Relaxed structures: Fm-3m Al(100) on Cmcm InVO4(011)

8 cells of Al(100) on 1 of InVO4(011), with [011] along [100]; the film is strained by +2.2% and −4.6% in the plane and +1.5% along its normal. The learned potential PET-MAD placed the film on the substrate, for up to three pairs of terminations. DFT then relaxed up to 6 Å on each side of the interface, with the rest of the substrate held and the rest of the film rigid, and the same atoms of each slab alone.

The interface (Al48In14O56V14), relaxed in r2SCAN+rVV10:
132
Lattice="5.7511 0 0 0 10.7321 0 0 0 43.2" pbc="T T F"
O 5.748 5.44 6.826
O 0.003 0.245 6.908
O 1.383 2.78 7
O 4.359 2.771 6.999
V 5.75 1.93 7.495
In 2.875 3.681 8.097
In 0.002 9.443 8.158
V 5.749 5.78 8.366
O 5.745 7.505 8.546
O 1.517 5.099 9.075
O 4.231 5.096 9.076
O 5.748 1.923 9.173
O 2.875 7.787 9.629
O 1.41 10.138 9.592
O 4.34 10.137 9.591
O 2.875 2.272 9.683
V 2.875 9.35 10.178
In 2.874 5.903 10.603
In 5.75 0.582 10.767
V 2.874 2.469 11.319
O 2.874 4.084 11.695
O 2.877 9.427 11.829
O 1.405 1.71 11.948
O 4.345 1.712 11.948
O 1.481 6.748 12.11
O 4.269 6.746 12.109
O 0.001 4.409 12.259
O 0.001 9.783 12.257
V 0 5.993 12.743
In 0 2.563 13.328
In 2.876 7.929 13.328
V 0 9.865 13.914
O 0 0.725 14.409
O 0 6.094 14.406
O 1.476 9.095 14.518
O 4.275 9.095 14.518
O 1.4 3.44 14.744
O 4.351 3.44 14.744
O 2.876 1.078 14.853
O 2.876 6.441 14.856
V 2.876 2.669 15.348
In 0 4.605 15.934
In 2.876 9.971 15.934
V 2.876 6.541 16.519
O 2.876 2.77 17.012
O 2.876 8.133 17.014
O 1.4 5.771 17.123
O 4.351 5.771 17.123
O 1.476 0.116 17.349
O 4.275 0.116 17.349
O 0 3.117 17.461
O 0 8.486 17.459
V 0 10.078 17.954
In 2.876 1.282 18.539
In 0 6.648 18.539
V 0 3.218 19.125
O 5.715 4.805 19.602
O 5.733 10.185 19.614
O 4.297 2.403 19.741
O 1.495 2.477 19.721
O 1.347 7.51 19.953
O 4.286 7.51 19.97
O 2.793 10.512 20.036
O 2.885 5.181 20.096
V 2.802 6.761 20.578
In 5.635 8.727 21.138
In 2.989 3.305 21.176
V 2.803 10.549 21.694
O 2.873 1.432 22.315
O 1.49 4.186 22.317
O 2.71 6.911 22.288
O 4.295 9.927 22.291
O 1.547 9.48 22.356
O 4.449 4.236 22.513
O 5.717 7.354 22.742
O 0.057 1.858 22.791
V 0.178 3.489 23.061
In 4.199 6.193 23.74
V 1.441 7.96 23.66
In 4.429 0.736 24.047
O 3.037 8.034 24.592
O 0.478 3.689 24.863
O 0.847 6.531 25.005
O 0.613 9.063 24.985
Al 0.811 5.078 26.02
Al 0.637 10.481 26.097
Al 0.535 2.359 26.155
Al 3.379 2.497 26.303
Al 3.596 5.143 26.278
Al 0.469 7.777 26.278
Al 3.422 7.909 26.325
Al 3.415 10.559 26.431
Al 1.972 3.809 28.214
Al 4.942 3.807 28.205
Al 2.026 6.491 28.225
Al 4.939 6.477 28.244
Al 1.96 1.139 28.302
Al 4.918 1.137 28.25
Al 1.945 9.184 28.263
Al 4.912 9.193 28.268
Al 0.583 2.474 30.327
Al 3.482 2.472 30.284
Al 3.45 5.141 30.262
Al 0.578 5.153 30.292
Al 0.58 7.84 30.322
Al 3.462 7.826 30.265
Al 0.565 10.525 30.343
Al 3.447 10.516 30.29
Al 2.015 1.133 32.364
Al 4.89 1.133 32.364
Al 2.015 3.816 32.364
Al 4.89 3.816 32.364
Al 2.015 6.499 32.364
Al 4.89 6.499 32.364
Al 2.015 9.182 32.364
Al 4.89 9.182 32.364
Al 0.576 2.473 34.399
Al 3.451 2.473 34.399
Al 0.576 5.156 34.399
Al 3.451 5.156 34.399
Al 0.576 7.839 34.399
Al 3.451 7.839 34.399
Al 0.576 10.522 34.399
Al 3.451 10.522 34.399
Al 2.014 1.132 36.447
Al 4.889 1.132 36.447
Al 2.014 3.815 36.447
Al 4.889 3.815 36.447
Al 2.014 6.498 36.447
Al 4.889 6.498 36.447
Al 2.014 9.181 36.447
Al 4.889 9.181 36.447

The strained slab of Fm-3m Al(100) alone (Al48), relaxed in r2SCAN+rVV10:
48
Lattice="5.7511 0 0 0 10.7321 0 0 0 24" pbc="T T F"
Al 0.572 2.476 6.876
Al 3.447 2.476 6.876
Al 0.572 5.159 6.876
Al 3.447 5.159 6.876
Al 0.572 7.842 6.876
Al 3.447 7.842 6.876
Al 0.572 10.525 6.876
Al 3.447 10.525 6.876
Al 2.01 1.134 8.914
Al 4.885 1.134 8.914
Al 2.01 3.817 8.914
Al 4.885 3.817 8.914
Al 2.01 6.5 8.914
Al 4.885 6.5 8.914
Al 2.01 9.183 8.914
Al 4.885 9.183 8.914
Al 0.572 2.476 10.97
Al 3.448 2.476 10.97
Al 0.572 5.159 10.97
Al 3.448 5.159 10.97
Al 0.572 7.842 10.971
Al 3.448 7.842 10.971
Al 0.572 10.525 10.97
Al 3.448 10.525 10.97
Al 2.01 1.135 13.016
Al 4.886 1.135 13.016
Al 2.01 3.818 13.016
Al 4.886 3.818 13.016
Al 2.01 6.501 13.016
Al 4.886 6.501 13.016
Al 2.01 9.184 13.016
Al 4.886 9.184 13.016
Al 0.572 2.474 15.051
Al 3.447 2.474 15.051
Al 0.572 5.157 15.051
Al 3.447 5.157 15.051
Al 0.572 7.84 15.051
Al 3.447 7.84 15.051
Al 0.572 10.524 15.051
Al 3.447 10.524 15.051
Al 2.009 1.134 17.099
Al 4.885 1.134 17.099
Al 2.009 3.817 17.099
Al 4.885 3.817 17.099
Al 2.009 6.5 17.099
Al 4.885 6.5 17.099
Al 2.009 9.183 17.099
Al 4.885 9.183 17.099
